Relaxed point defects in MgSnZnO4 (P4122)

Each is one defect in a periodic cell, named by the atoms that it adds and removes. Nearby atoms may have rearranged, and its site needn't be the most stable one. Unless it was free, the lattice is the bulk crystal's, which may come from another functional.

Sn in place of one O atom (Mg16O63Sn17Zn16, charge +4), loosely relaxed in r2SCAN:
112
Lattice="6.0982 6.0982 -8.6217 6.0982 -6.0982 -8.6217 -6.0982 6.0982 -8.6217" pbc="T T T"
Mg 4.664 6.048 -23.766
O 6.042 4.579 -23.628
O 4.569 3.214 -21.649
Mg 6.107 4.568 -21.581
Sn 3.064 4.674 -21.568
O 4.612 6.087 -21.607
O 7.675 3.218 -21.501
Zn 4.222 7.748 -20.295
O 2.916 4.562 -19.493
O 6.217 4.585 -19.526
O 9.033 1.551 -19.351
Sn 7.555 3.048 -19.413
O 6.194 1.539 -19.345
O 2.752 7.626 -19.23
Zn 4.591 4.631 -18.382
Sn 3.136 1.419 -17.451
O 1.604 0.106 -17.293
Mg 6.166 1.405 -17.282
Sn 9.187 1.416 -17.281
O 1.612 2.866 -17.326
O 7.685 2.908 -17.335
O 1.512 6.163 -17.306
O 1.516 9.013 -17.297
O 4.601 0.083 -17.154
O 10.721 0.088 -17.164
O 4.574 2.883 -17.158
O 4.556 6.184 -17.186
Sn 3.005 7.522 -17.179
Zn 1.534 4.578 -16.203
Mg 4.872 -0.101 -15.153
O 6.033 1.533 -15.191
O 9.362 1.542 -15.185
O -0.059 7.634 -15.162
Sn -1.442 3.094 -15.135
Sn 4.875 3.163 -15.148
Mg -1.394 6.108 -15.09
Mg 4.734 6.141 -15.105
O 3.226 7.649 -15.14
Sn -1.407 9.147 -15.107
O 3.25 -1.507 -15.036
O 9.324 -1.526 -15.013
O 0.051 1.545 -14.99
O -0.044 4.535 -15.014
O 3.235 4.47 -15.044
O 6.14 4.66 -15.025
Sn 2.121 1.562 -14.397
Zn 7.681 1.534 -14.002
Zn 1.54 7.616 -14.022
O 4.535 -0.023 -13.113
O 4.561 3.161 -13.094
O 4.608 6.032 -13.054
O 4.612 -2.9 -13.036
Sn 3.112 -1.474 -12.962
Mg 6.14 -1.411 -12.956
O 1.586 0.038 -13.005
O -1.494 3.122 -13.018
O 1.594 3.056 -12.952
Mg 0.021 4.7 -12.961
Sn 3.11 4.7 -12.964
O -1.505 5.994 -13.027
O 7.662 -2.888 -12.876
O 7.669 -0.054 -12.856
Zn 0.003 1.339 -12.941
Sn -3.04 4.684 -12.927
Mg 6.149 4.732 -12.937
O 1.566 5.987 -12.891
O 7.667 3.192 -12.843
Zn 4.601 1.518 -11.858
Zn -1.472 7.622 -11.936
O 2.928 -1.518 -10.906
O 6.17 -1.529 -10.886
O 0.074 1.536 -10.912
O -3.179 4.532 -10.852
O 0.113 4.535 -10.905
O 2.939 4.54 -10.911
O 6.158 4.606 -10.875
Sn 7.523 -3.034 -10.819
Mg 7.473 -0.001 -10.762
Sn 1.489 3.069 -10.769
Mg 1.444 6.102 -10.816
O -3.171 7.644 -10.812
O 6.205 -4.561 -10.716
Mg 1.49 -0.027 -10.749
O 2.903 1.537 -10.728
O 6.138 1.543 -10.687
Sn 7.458 3.079 -10.747
Zn 4.603 -1.511 -9.708
Zn -1.495 4.54 -9.727
Zn 4.587 4.576 -9.69
Mg 6.137 -4.688 -8.688
O 1.533 0.093 -8.746
O 1.531 2.882 -8.733
O 1.579 6.159 -8.733
O 4.628 -3.217 -8.553
Mg -0.001 1.407 -8.631
Sn 3.064 1.421 -8.624
Mg 6.084 1.406 -8.616
O -1.539 2.883 -8.577
O 4.548 2.911 -8.557
O 4.559 0.057 -8.538
Zn 1.619 -1.487 -7.602
Zn 1.589 4.556 -7.578
Zn -4.552 4.556 -7.543
O -0.032 1.537 -6.577
O 3.215 1.551 -6.558
Sn -1.37 3.039 -6.493
O 3.216 -1.537 -6.381
O 0.015 4.518 -6.402
Zn 1.555 1.535 -5.403
O 1.567 -0.056 -4.237
Zn -1.487 1.525 -3.257
Mg 1.423 0.007 -2.198

Sn in place of one O atom (Mg16O63Sn17Zn16, charge +6), loosely relaxed in r2SCAN:
112
Lattice="6.0982 6.0982 -8.6217 6.0982 -6.0982 -8.6217 -6.0982 6.0982 -8.6217" pbc="T T T"
Mg 4.722 6.015 -23.729
O 6.03 4.562 -23.596
O 4.39 6.153 -21.675
O 4.603 3.21 -21.637
Mg 6.079 4.719 -21.553
O 7.632 3.222 -21.506
Sn 7.469 3.048 -19.5
O 2.941 4.462 -19.472
O 6.168 4.58 -19.466
O 6.138 1.56 -19.368
O 2.868 7.651 -19.42
O 8.943 1.586 -19.314
Zn 4.576 4.579 -18.318
Mg 5.951 1.333 -17.473
O 1.508 6.159 -17.388
Sn 2.987 1.323 -17.267
Sn 9.153 1.37 -17.308
O 1.546 2.859 -17.308
O 1.525 8.948 -17.305
O 7.542 0.17 -17.249
Sn 3.035 7.488 -17.244
O 4.541 0.029 -17.108
O 10.637 0.069 -17.12
O 7.642 2.97 -17.146
O 4.547 6.132 -17.147
O 4.585 2.792 -17.047
Zn 1.456 4.603 -16.251
Zn 1.494 10.604 -16.156
O -0.104 1.493 -15.156
O -0.075 7.621 -15.215
O 3.18 7.618 -15.175
Mg 4.474 -0.188 -15.108
O 3.145 1.433 -15.146
O 9.064 1.784 -15.143
Sn -1.3 3.07 -15.084
Sn 4.252 3.107 -15.071
Sn 7.65 3.32 -15.125
Mg 4.638 6.139 -15.088
Mg -1.422 6.166 -15.087
Sn -1.394 9.145 -15.101
O 5.965 -1.522 -15.02
O 9.304 -1.544 -15.012
O 5.948 4.287 -14.962
O -0.091 4.631 -15.021
O 3.064 4.681 -15.001
Zn 1.517 7.65 -14.062
Zn 1.465 1.517 -13.909
Zn 8.675 1.319 -13.191
O 4.543 -0.061 -13.054
O 7.709 3.139 -13.058
O 4.533 -2.894 -12.99
Mg 6.088 -1.436 -12.973
O -1.607 3.2 -13.038
O 4.458 3.187 -13.046
O 4.547 6.03 -13.034
O -1.521 6.072 -13.045
O 7.641 -2.998 -12.869
Sn 9.133 -1.56 -12.935
Sn 3.036 -1.428 -12.928
O 1.507 3.246 -12.861
Mg 0.015 4.751 -12.939
Sn 2.984 4.766 -12.875
O 7.639 -0.189 -12.827
O 1.52 -0.077 -12.81
Mg 5.984 4.687 -12.849
Sn -2.981 4.765 -12.786
O 1.494 6.104 -12.83
Zn 4.536 1.511 -11.852
Zn -1.569 7.671 -11.893
Zn -1.42 1.572 -11.749
O 6.247 -1.581 -10.932
O 6.132 4.517 -10.88
O 0.02 4.598 -10.869
Sn 7.548 -3.121 -10.798
Mg 7.525 -0.056 -10.785
Mg 1.395 0.069 -10.794
Sn 1.402 3.106 -10.765
O -3.25 4.503 -10.808
O 2.867 4.634 -10.819
Mg 1.366 6.115 -10.788
O 6.135 -4.583 -10.671
O 2.881 -1.567 -10.748
O 6.161 1.499 -10.736
O 0.09 1.571 -10.656
O 2.895 1.623 -10.711
Sn 7.464 3.028 -10.699
O -3.2 7.551 -10.705
Zn 4.78 -1.561 -9.827
Zn -1.52 4.491 -9.653
Zn 4.54 4.562 -9.698
O 1.551 0.176 -8.746
O 1.509 2.99 -8.693
O -4.62 6.102 -8.707
Mg 6.095 -4.722 -8.623
Zn 2.695 -1.3 -8.575
O 4.42 -0.022 -8.566
Mg -0.012 1.411 -8.597
Mg 6.071 1.371 -8.644
Sn 3.024 1.578 -8.638
O 4.597 2.91 -8.567
O 4.463 -3.149 -8.515
O -1.569 2.857 -8.541
Zn 1.495 4.595 -7.494
O 3.21 1.561 -6.568
O -0.09 1.498 -6.54
Sn -1.443 3.006 -6.452
O 3.135 -1.55 -6.436
O -2.974 4.47 -6.376
Zn 1.524 1.481 -5.436
O 1.496 -0.16 -4.268
Zn -1.517 1.549 -3.26
Mg 1.337 -0.032 -2.151

Sn in place of one O atom (Mg16O63Sn17Zn16, charge -2), loosely relaxed in r2SCAN:
112
Lattice="6.0982 6.0982 -8.6217 6.0982 -6.0982 -8.6217 -6.0982 6.0982 -8.6217" pbc="T T T"
Mg 4.716 6.113 -23.723
O 6.011 4.585 -23.61
O 4.572 3.194 -21.638
O 4.519 6.058 -21.631
O 7.62 3.205 -21.481
Sn 3.054 4.61 -21.52
Mg 6.09 4.698 -21.55
O 6.15 4.589 -19.49
O 2.852 1.55 -19.355
Sn 7.499 3.067 -19.396
O 2.892 4.508 -19.437
O 2.888 7.667 -19.368
O 8.99 1.572 -19.338
Zn 4.56 4.541 -18.317
Mg 5.972 1.297 -17.485
O 4.45 0.024 -17.256
Sn 2.978 1.448 -17.27
O 1.479 2.919 -17.338
O 4.513 2.857 -17.253
O 7.585 2.864 -17.297
O 1.518 6.169 -17.328
Sn 3.051 7.501 -17.271
O 1.535 8.997 -17.289
O 10.653 0.064 -17.168
Sn 9.124 1.402 -17.248
O 4.568 6.159 -17.185
Zn 1.553 4.569 -16.176
Zn 1.468 10.692 -16.187
Mg 4.392 -0.152 -15.248
O 3.075 1.454 -15.217
O -0.029 1.551 -15.196
O 9.49 1.553 -15.186
O -0.08 7.649 -15.185
O 3.173 7.589 -15.181
Sn 4.699 3.004 -15.075
Sn -1.358 3.091 -15.133
Mg -1.409 6.118 -15.094
Mg 4.678 6.073 -15.115
Sn -1.433 9.166 -15.112
O 5.949 -1.563 -15.027
O 9.278 -1.538 -14.999
O 3.212 4.511 -15.033
O -0.038 4.609 -15.003
O 6.037 4.642 -14.996
Sn 6.679 1.216 -14.866
Zn 1.513 1.527 -14.002
Zn 1.508 7.649 -14.022
Zn 8.503 1.593 -13.319
O 4.562 -0.043 -13.116
O 4.532 -2.901 -12.997
O -1.576 3.178 -13.02
O -1.492 6.051 -13.025
O 4.55 6.057 -13.043
O 7.607 -2.93 -12.877
Sn 3.031 -1.412 -12.926
Mg 6.07 -1.428 -12.947
O 1.526 3.204 -12.859
O 4.517 3.274 -12.912
Mg 0.01 4.678 -12.943
Sn 3.048 4.69 -12.949
Mg 6.094 4.714 -12.937
Sn -3.028 4.76 -12.904
O 1.528 6.029 -12.894
O 1.506 -0.06 -12.833
O 7.66 -0.182 -12.704
O 7.705 3.339 -12.73
Zn 4.602 1.552 -11.897
Zn -1.579 7.639 -11.868
Zn 4.546 7.625 -11.86
Zn -1.441 1.529 -11.795
O 6.114 -1.524 -10.872
O 0.069 4.564 -10.894
O 2.889 4.583 -10.872
Mg 1.44 6.112 -10.866
Sn 7.461 -3.042 -10.795
O 2.885 -1.519 -10.846
Mg 1.424 0.004 -10.767
Sn 1.446 3.069 -10.77
O -3.192 4.617 -10.812
O 6.139 4.618 -10.842
O 0.068 7.619 -10.809
O 6.13 -4.568 -10.698
Mg 7.476 -0.024 -10.733
O 0.105 1.538 -10.667
O 2.915 1.55 -10.712
O 6.174 1.554 -10.681
Sn 7.49 3.12 -10.708
Zn 4.542 -1.519 -9.696
Zn -1.529 4.514 -9.743
Zn 4.537 4.589 -9.715
O 1.553 6.113 -8.872
O 1.54 0.066 -8.707
O 1.546 2.917 -8.692
O -4.625 6.173 -8.733
Mg 6.06 -4.683 -8.642
O 4.54 -3.183 -8.581
Mg 0.01 1.406 -8.615
Sn 3.048 1.422 -8.632
Mg 6.091 1.421 -8.623
O -1.551 2.875 -8.559
O 4.554 2.914 -8.563
O 4.573 0.08 -8.533
Zn 1.484 4.632 -7.551
Zn 1.524 -1.516 -7.512
O -0.079 1.5 -6.574
O 3.197 1.548 -6.545
Sn -1.452 2.983 -6.451
O 3.223 -1.517 -6.377
O -3 4.455 -6.395
Zn 1.501 1.525 -5.418
O 1.53 -0.021 -4.219
Mg 1.388 0.026 -2.165

Sn in place of one O atom (Mg16O63Sn17Zn16, charge +3, atomic moments summing to 0.8 μB), loosely relaxed in r2SCAN:
112
Lattice="6.0982 6.0982 -8.6217 6.0982 -6.0982 -8.6217 -6.0982 6.0982 -8.6217" pbc="T T T"
Mg 4.65 6.089 -23.753
O 5.983 4.597 -23.624
O 4.563 3.206 -21.64
Mg 6.081 4.721 -21.57
O 4.425 6.116 -21.631
O 7.621 3.212 -21.502
Sn 3.043 4.582 -21.543
O 2.854 4.57 -19.498
O 6.149 4.592 -19.504
O 8.948 1.536 -19.354
O 2.853 1.569 -19.356
Sn 7.489 3.07 -19.448
O 2.906 7.652 -19.391
Zn 4.549 4.605 -18.342
Mg 5.933 1.476 -17.53
O 1.485 0.078 -17.343
Sn 2.964 1.464 -17.283
Sn 9.134 1.466 -17.32
O 1.473 2.926 -17.34
O 7.564 2.872 -17.345
O 1.549 6.179 -17.329
O 1.547 8.999 -17.318
O 4.518 0.12 -17.164
O 7.532 0.146 -17.159
O 10.591 0.084 -17.174
O 4.504 2.905 -17.238
O 4.574 6.192 -17.192
Mg 0.009 7.508 -17.239
Sn 3.056 7.529 -17.25
Zn 1.536 4.588 -16.165
Zn 1.452 10.675 -16.191
Mg 4.314 -0.08 -15.167
O -0.139 1.535 -15.182
O 3.099 1.537 -15.209
O 9.209 1.529 -15.157
O -0.061 7.64 -15.171
O 3.204 7.629 -15.181
Sn 4.664 3.037 -15.112
Sn -1.413 3.095 -15.127
Mg -1.394 6.109 -15.078
Mg 4.689 6.095 -15.106
Sn -1.41 9.141 -15.104
O 9.265 -1.543 -14.998
O 6.003 -1.395 -15.038
O 3.208 4.533 -15.035
O -0.059 4.567 -14.986
O 6.036 4.56 -15.019
Sn 7.021 0.795 -14.879
Zn 1.464 1.543 -14.01
Zn 1.539 7.626 -14.024
O 4.536 -0.051 -13.102
Zn 8.889 1.633 -13.074
O 4.537 -2.881 -13.035
O -1.656 3.076 -13.018
O 4.541 3.198 -13.006
Sn 3.049 4.676 -12.959
O -1.523 6.005 -13.011
O 4.558 6.028 -13.043
O 7.582 -2.881 -12.878
Sn 3.011 -1.422 -12.934
Mg 6.02 -1.443 -12.903
O 1.512 -0.053 -12.851
O 7.657 -0.03 -12.923
Mg 0.013 4.683 -12.928
Mg 6.079 4.678 -12.95
O 1.537 6.018 -12.892
O 1.527 3.194 -12.849
O 7.682 3.187 -12.816
Zn 4.581 1.534 -11.867
Zn -1.583 7.622 -11.899
Zn 4.548 7.61 -11.898
Zn -1.334 1.483 -11.667
O 2.894 -1.552 -10.866
O 6.138 -1.499 -10.886
O 2.887 4.598 -10.854
O 6.135 4.591 -10.87
Mg 1.402 6.102 -10.863
Sn 7.456 -3.04 -10.788
Mg 1.46 -0.011 -10.756
Sn 1.482 3.063 -10.775
O -3.212 4.587 -10.847
O 0.078 4.551 -10.847
O 0.067 7.623 -10.825
O 6.113 -4.547 -10.707
Mg 7.482 -0.004 -10.731
O 2.939 1.543 -10.695
O 6.183 1.541 -10.704
Sn 7.481 3.104 -10.735
O 0.178 1.525 -10.621
Zn 4.554 -1.499 -9.71
Zn -1.542 4.579 -9.712
Zn 4.55 4.571 -9.71
O 1.566 0.057 -8.691
O 1.569 2.875 -8.704
Mg 6.052 -4.692 -8.642
O 4.506 -3.179 -8.556
Mg 0.036 1.402 -8.593
Sn 3.081 1.398 -8.621
O -1.539 2.921 -8.551
O 4.593 0.059 -8.526
O 4.56 2.91 -8.548
Zn 1.57 4.423 -7.59
Zn 1.53 -1.525 -7.544
O -0.068 1.573 -6.551
O 3.206 1.552 -6.537
Sn -1.45 3.039 -6.476
O 3.201 -1.548 -6.378
O -2.989 4.483 -6.399
Zn 1.526 1.516 -5.402
Sn 3.03 -1.375 -4.302
O 1.505 -0.061 -4.239
Mg 1.366 0.024 -2.176

Sn in place of one O atom (Mg16O63Sn17Zn16, charge +5, atomic moments summing to 0.7 μB), loosely relaxed in r2SCAN:
112
Lattice="6.0982 6.0982 -8.6217 6.0982 -6.0982 -8.6217 -6.0982 6.0982 -8.6217" pbc="T T T"
Mg 4.681 6.041 -23.732
O 6.015 4.578 -23.602
O 4.4 6.13 -21.65
O 4.599 3.197 -21.633
Mg 6.079 4.731 -21.556
O 7.63 3.228 -21.504
Sn 7.48 3.06 -19.482
O 2.928 4.465 -19.46
O 6.169 4.59 -19.474
O 6.142 1.564 -19.373
O 8.956 1.58 -19.352
O 2.877 7.638 -19.395
O 2.897 1.474 -19.323
Zn 4.579 4.581 -18.315
Mg 5.977 1.353 -17.459
O 1.503 6.159 -17.36
O 7.565 0.163 -17.279
Sn 3.004 1.356 -17.264
Sn 9.181 1.364 -17.345
O 1.539 2.865 -17.306
O 1.525 8.962 -17.31
Mg 0.007 1.37 -17.239
O 7.704 2.97 -17.224
O 4.548 6.153 -17.157
Sn 3.03 7.497 -17.239
O 10.654 0.046 -17.145
O 4.554 0.053 -17.113
O 4.584 2.829 -17.09
Zn 1.448 4.59 -16.224
Zn 1.493 10.622 -16.154
O -0.094 1.494 -15.158
O 3.182 1.479 -15.153
O 9.171 1.654 -15.16
O -0.071 7.633 -15.209
O 3.185 7.633 -15.173
Mg 4.502 -0.145 -15.103
Sn -1.348 3.039 -15.091
Sn 7.456 3.038 -15.097
Sn 4.358 3.126 -15.081
Mg 4.661 6.141 -15.095
Mg -1.404 6.176 -15.08
Sn -1.399 9.152 -15.098
O 9.295 -1.553 -15
O 5.974 -1.505 -15.018
O 5.969 4.426 -14.952
O -0.135 4.608 -15.024
O 3.08 4.653 -15.014
Zn 1.526 7.654 -14.051
Zn 1.484 1.536 -13.94
Zn 8.709 1.305 -13.184
O 4.546 -0.053 -13.051
O -1.556 6.042 -13.062
O 4.536 -2.879 -13.001
Mg 6.086 -1.424 -12.962
O 7.717 3.109 -12.963
O -1.609 3.175 -13.032
O 4.479 3.205 -13.036
O 4.53 6.053 -13.037
O 7.628 -2.991 -12.86
Sn 9.132 -1.571 -12.919
Sn 3.035 -1.415 -12.931
O 1.507 3.246 -12.863
Mg -0.009 4.725 -12.941
Mg 5.986 4.733 -12.857
Sn 2.988 4.758 -12.904
O 1.479 6.084 -12.855
O 7.647 -0.188 -12.806
O 1.522 -0.058 -12.828
Sn -3.024 4.725 -12.839
Zn 4.549 1.521 -11.859
Zn -1.571 7.641 -11.891
Zn -1.415 1.564 -11.73
O 6.216 -1.576 -10.905
O 6.143 4.527 -10.881
O 0.025 4.6 -10.872
Sn 7.525 -3.111 -10.788
O 2.882 -1.547 -10.781
Mg 7.515 -0.061 -10.763
Mg 1.412 0.067 -10.801
Sn 1.412 3.114 -10.77
O -3.236 4.509 -10.828
O 2.872 4.635 -10.84
Mg 1.369 6.122 -10.809
O 6.138 -4.591 -10.675
O 6.159 1.498 -10.716
O 0.106 1.577 -10.658
O 2.906 1.63 -10.712
Sn 7.472 3.029 -10.717
Zn 4.702 -1.567 -9.82
Zn -1.53 4.517 -9.667
Zn 4.548 4.551 -9.717
O 1.545 0.194 -8.764
O 1.52 2.997 -8.698
O -4.594 6.116 -8.703
Mg -0.014 1.428 -8.605
Mg 6.071 1.375 -8.639
Sn 3.027 1.574 -8.64
O 4.595 2.907 -8.563
O 4.499 -3.181 -8.534
O 4.391 -0.038 -8.528
O -1.571 2.877 -8.545
Zn 2.597 -1.303 -8.394
Zn 1.497 4.609 -7.502
O 3.207 1.556 -6.565
O -0.086 1.526 -6.549
Sn -1.44 3.03 -6.459
O 2.988 -1.725 -6.417
O -2.963 4.501 -6.381
Zn 1.519 1.483 -5.431
O 1.497 -0.134 -4.248
Zn -1.515 1.562 -3.269
Mg 1.367 -0.029 -2.147

Sn in place of one Mg atom (Mg15O64Sn17Zn16, charge +2), loosely relaxed in r2SCAN:
112
Lattice="6.0982 6.0982 -8.6217 6.0982 -6.0982 -8.6217 -6.0982 6.0982 -8.6217" pbc="T T T"
Mg 4.63 6.076 -23.657
O 6.012 4.589 -23.645
O 4.558 3.205 -21.635
Mg 6.102 4.691 -21.556
O 4.566 6.04 -21.633
O 7.647 3.199 -21.478
Zn 4.567 7.619 -20.445
O 2.924 4.562 -19.478
O 6.18 4.569 -19.49
Sn 7.516 3.052 -19.405
O 2.898 1.543 -19.317
O 6.174 1.532 -19.313
O 9.009 1.545 -19.29
O 2.895 7.642 -19.315
Zn 4.604 4.598 -18.323
O 1.538 0.077 -17.315
Sn 3.137 1.427 -17.266
O 1.519 2.876 -17.328
O 7.634 2.913 -17.316
O 1.534 6.162 -17.326
O 1.544 8.997 -17.324
O 4.58 0.046 -17.171
O 10.661 0.073 -17.174
Mg 6.1 1.405 -17.245
Sn 9.067 1.427 -17.224
O 4.568 2.914 -17.174
O 4.567 6.168 -17.157
Mg 0.002 7.508 -17.245
Sn 3.054 7.515 -17.241
Zn 1.532 4.634 -16.118
Zn 1.536 10.578 -16.114
O -0.079 1.532 -15.188
O 3.19 1.544 -15.199
O 6.026 1.533 -15.177
O 9.301 1.542 -15.172
O -0.066 7.636 -15.17
O 3.197 7.645 -15.165
Mg 4.693 -0.008 -15.085
Sn 4.684 3.053 -15.084
Mg -1.411 6.108 -15.09
Mg 4.686 6.104 -15.087
Sn -1.421 9.145 -15.089
O 3.198 -1.544 -15.014
O 6.025 -1.537 -15.004
O 9.295 -1.536 -15.018
Sn -1.478 3.078 -15.036
O -0.087 4.539 -15.011
O 3.196 4.55 -15.009
O 6.022 4.569 -15
Zn 1.598 1.53 -13.968
Zn 7.596 1.526 -13.984
Zn 1.532 7.624 -14.009
O 4.561 -2.905 -13.004
O 4.566 -0.071 -13.016
O -1.55 3.193 -12.995
O 4.554 3.198 -13.011
O -1.532 6.023 -13.021
O 4.567 6.029 -13.005
O 7.652 -2.907 -12.876
Sn 3.055 -1.422 -12.937
Mg 6.099 -1.409 -12.944
Sn 9.154 -1.412 -12.941
O 1.537 -0.071 -12.862
O 1.542 3.194 -12.863
O 7.642 3.204 -12.855
Mg 0.004 4.689 -12.925
Sn 3.05 4.677 -12.933
Mg 6.099 4.692 -12.934
O 1.538 6.027 -12.852
O 7.635 -0.075 -12.847
Zn 4.572 1.525 -11.86
Zn -1.494 7.625 -11.884
Zn 4.504 7.63 -11.897
O 6.189 -1.559 -10.858
O 2.906 -1.549 -10.859
O 0.079 4.561 -10.866
O 2.904 4.554 -10.855
Sn 7.582 -3.018 -10.836
Mg 1.416 0.006 -10.78
Mg 7.514 0.009 -10.778
Sn 1.421 3.042 -10.777
Sn 7.524 3.046 -10.779
O -3.192 4.561 -10.849
O 6.19 4.588 -10.845
Mg 1.41 6.09 -10.783
O 6.183 -4.566 -10.676
O 0.073 1.531 -10.697
O 2.907 1.545 -10.704
O 6.169 1.538 -10.698
Zn 4.571 -1.463 -9.752
Zn 4.567 4.477 -9.756
Zn -1.507 4.536 -9.709
O 1.536 0.069 -8.711
O 1.547 2.897 -8.703
O 1.523 6.145 -8.697
Sn 6.096 -4.683 -8.621
Mg 0.002 1.41 -8.623
Sn 3.047 1.417 -8.628
O 4.581 -3.219 -8.542
O 4.568 0.065 -8.542
O -1.544 2.897 -8.543
O 4.558 2.898 -8.544
Zn 1.501 -1.501 -7.545
Zn 1.513 4.536 -7.538
O -0.07 1.532 -6.55
O 3.208 1.544 -6.554
Sn -1.416 3.045 -6.467
O 3.18 -1.538 -6.389
Zn 1.536 1.52 -5.425
Sn 3.045 -1.411 -4.303
O 1.536 -0.057 -4.236
Mg 1.473 -0.023 -2.212

Sn in place of one Zn atom (Mg16O64Sn17Zn15, charge +2), loosely relaxed in r2SCAN:
112
Lattice="6.0982 6.0982 -8.6217 6.0982 -6.0982 -8.6217 -6.0982 6.0982 -8.6217" pbc="T T T"
Mg 4.633 6.064 -23.723
O 6.031 4.581 -23.621
O 4.557 3.195 -21.635
Sn 3.05 4.677 -21.553
O 4.581 6.03 -21.645
O 7.641 3.206 -21.471
Mg 6.064 4.633 -21.542
Zn 4.542 7.622 -20.467
O 2.902 4.553 -19.477
O 6.173 4.57 -19.482
O 2.901 1.544 -19.356
Sn 7.51 3.044 -19.386
O 6.163 1.531 -19.314
O 9 1.545 -19.333
O 2.9 7.644 -19.32
Zn 4.56 4.583 -18.325
O 1.537 0.083 -17.301
Sn 3.062 1.419 -17.318
Sn 9.143 1.411 -17.259
O 1.55 2.887 -17.316
O 7.643 2.897 -17.314
O 1.536 6.173 -17.327
O 1.547 8.998 -17.325
O 10.669 0.076 -17.159
Mg 6.104 1.399 -17.237
O 4.565 6.167 -17.161
Mg 0.006 7.513 -17.244
Sn 3.051 7.521 -17.245
O 4.555 0.073 -17.146
O 4.541 2.89 -17.148
Zn 1.52 4.59 -16.194
Zn 1.524 10.641 -16.18
O -0.066 1.528 -15.154
O 6.002 1.531 -15.158
O 9.304 1.542 -15.174
O -0.06 7.635 -15.166
O 3.207 7.646 -15.166
Mg 4.702 -0.027 -15.089
O 3.15 1.527 -15.149
Sn -1.502 3.092 -15.108
Sn 4.719 3.085 -15.096
Mg -1.404 6.112 -15.086
Mg 4.697 6.117 -15.095
Sn -1.416 9.146 -15.091
O 3.189 -1.543 -14.991
O 6.031 -1.53 -15.005
O 9.299 -1.545 -15.008
O -0.071 4.522 -15.008
O 3.185 4.523 -15
O 6.041 4.59 -15.003
Sn 1.531 1.528 -14.014
Zn 7.62 1.527 -13.996
Zn 1.539 7.62 -14.021
O 4.59 -2.921 -13.015
O 4.523 -0.068 -13.015
O -1.541 3.189 -13.033
O 4.525 3.184 -13.024
O -1.53 6.026 -13.022
O 4.592 6.04 -13.024
O 7.645 -2.894 -12.86
Sn 3.093 -1.502 -12.916
Mg 6.113 -1.404 -12.939
O 1.528 -0.069 -12.87
O 7.638 -0.066 -12.852
O 1.53 3.151 -12.878
O 7.644 3.202 -12.86
Sn -3.054 4.691 -12.924
Mg -0.025 4.703 -12.934
Sn 3.087 4.717 -12.929
Mg 6.119 4.698 -12.931
O 1.534 6.001 -12.864
Zn -1.519 7.625 -11.877
Zn 4.596 1.522 -11.831
O 2.892 -1.533 -10.862
O 6.166 -1.53 -10.863
O 2.894 4.54 -10.877
O -3.196 4.561 -10.852
O 0.074 4.556 -10.875
O 6.168 4.565 -10.863
Sn 7.517 -3.043 -10.792
Mg 7.516 0.003 -10.776
Sn 7.521 3.05 -10.78
Mg 1.405 6.102 -10.786
O 6.177 -4.564 -10.703
Mg 1.413 -0.012 -10.726
O 0.087 1.536 -10.726
O 6.177 1.534 -10.694
O 2.888 1.55 -10.71
Sn 1.42 3.062 -10.709
Zn 4.584 -1.515 -9.696
Zn -1.534 4.568 -9.7
Zn 4.585 4.566 -9.692
Mg 6.089 -4.688 -8.676
O 1.537 0.078 -8.701
O 1.545 2.898 -8.671
O 1.535 6.16 -8.71
Mg -0.001 1.404 -8.617
Sn 3.058 1.418 -8.612
O -1.536 2.903 -8.553
O 4.567 -3.208 -8.54
O 4.569 0.068 -8.537
O 4.557 2.903 -8.547
Zn 1.524 -1.514 -7.556
Zn 1.537 4.575 -7.529
O -0.06 1.536 -6.554
O 3.209 1.547 -6.544
Sn -1.403 3.046 -6.481
O 3.176 -1.51 -6.39
Zn 1.537 1.531 -5.39
O 1.538 -0.061 -4.227
Zn -1.509 1.525 -3.234
Mg 1.407 -0.002 -2.165
